Relaxed point defects in Zr15Co13Bi15 (Imm2)

Each is one defect in a periodic cell, named by the atoms that it adds and removes. Nearby atoms may have rearranged, and its site needn't be the most stable one. Unless it was free, the lattice is the bulk crystal's, which may come from another functional.

One Zr vacancy (Bi30Co26Zr29), relaxed in r2SCAN:
85
Lattice="-8.7226 0 0 -2.1806 10.8928 -9.2628 -2.1806 -10.8928 -9.2628" pbc="T T T"
Bi -10.903 0 -17.031
Bi -6.542 0 -16.903
Co -6.542 -2.307 -15.509
Co -6.542 2.307 -15.509
Co -10.903 -2.15 -15.417
Co -10.903 2.15 -15.417
Zr -10.903 -4.273 -13.897
Zr -6.542 -4.316 -13.918
Bi -8.64 -2.033 -13.864
Bi -4.444 -2.033 -13.864
Zr -10.903 0 -13.892
Bi -8.64 2.033 -13.864
Bi -4.444 2.033 -13.864
Zr -10.903 4.273 -13.897
Zr -6.542 4.316 -13.918
Co -8.728 -4.314 -12.333
Co -4.356 -4.314 -12.333
Co -8.728 4.314 -12.333
Co -4.356 4.314 -12.333
Bi -6.542 0 -10.932
Bi -10.904 -8.737 -10.776
Bi -6.541 -8.735 -10.778
Zr -8.724 -6.522 -10.808
Zr -4.359 -6.522 -10.817
Bi -10.902 -4.336 -10.814
Bi -6.543 -4.346 -10.817
Zr -8.718 -2.135 -10.821
Zr -4.366 -2.135 -10.821
Bi -10.904 0 -10.835
Zr -8.718 2.135 -10.821
Zr -4.366 2.135 -10.821
Bi -10.902 4.336 -10.814
Bi -6.543 4.346 -10.817
Zr -8.724 6.522 -10.808
Zr -4.359 6.522 -10.817
Bi -10.904 8.737 -10.776
Bi -6.541 8.735 -10.778
Co -10.899 -6.538 -9.263
Co -6.545 -6.54 -9.261
Co -10.901 -2.187 -9.26
Co -6.544 -2.182 -9.273
Co -10.901 2.187 -9.26
Co -6.544 2.182 -9.273
Co -10.899 6.538 -9.263
Co -6.545 6.54 -9.261
Zr -6.54 0 -7.763
Zr -6.509 -8.735 -7.68
Zr -2.212 -8.736 -7.68
Bi -8.723 -6.566 -7.715
Bi -4.36 -6.504 -7.746
Zr -6.552 -4.359 -7.719
Zr -2.17 -4.354 -7.719
Bi -8.719 -2.175 -7.723
Bi -4.364 -2.179 -7.725
Zr -2.182 0 -7.726
Bi -8.719 2.175 -7.723
Bi -4.364 2.179 -7.725
Zr -6.552 4.359 -7.719
Zr -2.17 4.354 -7.719
Bi -4.36 6.504 -7.746
Bi -8.723 6.566 -7.715
Zr -6.509 8.735 -7.68
Zr -2.212 8.736 -7.68
Co -8.722 -4.361 -6.179
Co -4.362 -4.343 -6.173
Co -8.73 0 -6.177
Co -4.353 0 -6.179
Co -4.362 4.343 -6.173
Co -8.722 4.361 -6.179
Bi -6.541 0 -4.664
Bi -6.548 -4.386 -4.624
Bi -2.174 -4.387 -4.627
Zr -8.724 -2.188 -4.627
Zr -4.359 -2.188 -4.628
Bi -2.181 0 -4.631
Zr -8.724 2.188 -4.627
Zr -4.359 2.188 -4.628
Bi -6.548 4.386 -4.624
Bi -2.174 4.387 -4.627
Co -6.543 -2.141 -3.074
Co -2.179 -2.149 -3.067
Co -6.543 2.141 -3.074
Co -2.179 2.149 -3.067
Zr -6.541 0 -1.563
Zr -2.182 0 -1.511
